Relaxed structures: Ir(111) on ZnO(10−10) (wurtzite structure)

The metal film is strained to fit the substrate, and the learned potential PET-MAD placed it. DFT then relaxed the substrate's upper half and the film's two nearest planes, with the rest of the film rigid.

The substrate's slab alone (36 O and 36 Zn atoms), relaxed in r2SCAN+rVV10:
72
Lattice="-9.6755 0 0 -3.2252 -10.391 0 0 0 26.4182" pbc="T T F"
O -9.675 -8.405 5.5
O -6.45 -8.405 5.5
O -3.225 -8.405 5.5
O -9.675 -3.21 5.5
O -6.45 -3.21 5.5
O -3.225 -3.21 5.5
Zn -9.678 -10.225 5.77
Zn -6.453 -10.225 5.77
Zn -3.228 -10.225 5.77
Zn -9.678 -5.029 5.77
Zn -6.453 -5.029 5.77
Zn -3.228 -5.029 5.77
Zn -11.287 -7.808 6.318
Zn -8.062 -7.808 6.318
Zn -4.837 -7.808 6.318
Zn -8.062 -2.612 6.318
Zn -4.837 -2.612 6.318
Zn -1.612 -2.612 6.318
O -11.291 -5.841 6.381
O -8.066 -5.841 6.381
O -4.84 -5.841 6.381
O -8.066 -0.645 6.381
O -4.84 -0.645 6.381
O -1.615 -0.645 6.381
Zn -11.288 -10.389 8.28
Zn -8.063 -10.389 8.28
Zn -4.838 -10.389 8.28
O -11.288 -8.418 8.28
O -8.063 -8.418 8.28
O -4.838 -8.418 8.28
Zn -8.063 -5.194 8.28
Zn -4.838 -5.194 8.28
Zn -1.613 -5.194 8.28
O -8.063 -3.222 8.28
O -4.838 -3.222 8.28
O -1.613 -3.222 8.28
Zn -9.677 -7.773 9.129
Zn -6.452 -7.773 9.129
Zn -3.226 -7.773 9.129
Zn -9.677 -2.578 9.129
Zn -6.451 -2.578 9.129
Zn -3.226 -2.578 9.129
O -9.676 -5.808 9.18
O -6.451 -5.808 9.18
O -3.226 -5.808 9.18
O -9.676 -0.613 9.18
O -6.451 -0.613 9.18
O -3.226 -0.613 9.18
O -9.675 -8.404 11.044
O -6.45 -8.404 11.044
O -3.225 -8.404 11.044
O -9.675 -3.209 11.044
O -6.45 -3.209 11.044
O -3.225 -3.209 11.044
Zn -9.676 -10.371 11.136
Zn -6.451 -10.371 11.136
Zn -3.226 -10.371 11.136
Zn -9.676 -5.175 11.136
Zn -6.451 -5.175 11.136
Zn -3.226 -5.175 11.136
Zn -11.288 -7.594 11.658
Zn -8.063 -7.594 11.658
Zn -4.838 -7.594 11.658
Zn -8.063 -2.398 11.658
Zn -4.838 -2.398 11.658
Zn -1.613 -2.398 11.658
O -11.289 -5.774 11.955
O -8.064 -5.774 11.955
O -4.838 -5.774 11.955
O -8.064 -0.579 11.955
O -4.839 -0.579 11.955
O -1.613 -0.579 11.955

The strained film alone (64 Ir atoms), relaxed in r2SCAN+rVV10:
64
Lattice="-9.6755 0 0 -3.2252 -10.391 0 0 0 26.4182" pbc="T T F"
Ir -4.443 -9.826 14.346
Ir -11.499 -9.177 14.346
Ir -8.878 -8.527 14.346
Ir -6.258 -7.878 14.346
Ir -3.637 -7.228 14.346
Ir -10.692 -6.579 14.346
Ir -8.072 -5.929 14.346
Ir -5.451 -5.28 14.346
Ir -2.831 -4.63 14.346
Ir -9.886 -3.981 14.346
Ir -7.266 -3.332 14.346
Ir -4.645 -2.682 14.346
Ir -2.025 -2.033 14.346
Ir -9.08 -1.383 14.346
Ir -6.459 -0.734 14.346
Ir -3.839 -0.085 14.346
Ir -8.554 -10.046 16.532
Ir -5.933 -9.397 16.532
Ir -3.313 -8.747 16.532
Ir -10.368 -8.098 16.532
Ir -7.747 -7.448 16.532
Ir -5.127 -6.799 16.532
Ir -2.506 -6.149 16.532
Ir -9.562 -5.5 16.532
Ir -6.941 -4.851 16.532
Ir -4.321 -4.201 16.532
Ir -1.7 -3.552 16.532
Ir -8.755 -2.902 16.532
Ir -6.135 -2.253 16.532
Ir -3.514 -1.603 16.532
Ir -0.894 -0.954 16.532
Ir -7.949 -0.305 16.532
Ir -12.666 -10.268 18.717
Ir -10.045 -9.618 18.717
Ir -7.425 -8.969 18.717
Ir -4.804 -8.32 18.717
Ir -11.859 -7.67 18.717
Ir -9.239 -7.021 18.717
Ir -6.618 -6.371 18.717
Ir -3.998 -5.722 18.717
Ir -11.053 -5.072 18.717
Ir -8.433 -4.423 18.717
Ir -5.812 -3.774 18.717
Ir -3.192 -3.124 18.717
Ir -10.247 -2.475 18.717
Ir -7.626 -1.825 18.717
Ir -5.006 -1.176 18.717
Ir -2.385 -0.526 18.717
Ir -4.468 -9.835 20.931
Ir -11.523 -9.185 20.931
Ir -8.903 -8.536 20.931
Ir -6.282 -7.887 20.931
Ir -3.662 -7.237 20.931
Ir -10.717 -6.588 20.931
Ir -8.097 -5.938 20.931
Ir -5.476 -5.289 20.931
Ir -2.856 -4.639 20.931
Ir -9.911 -3.99 20.931
Ir -7.29 -3.341 20.931
Ir -4.67 -2.691 20.931
Ir -2.049 -2.042 20.931
Ir -9.104 -1.392 20.931
Ir -6.484 -0.743 20.931
Ir -3.864 -0.093 20.931
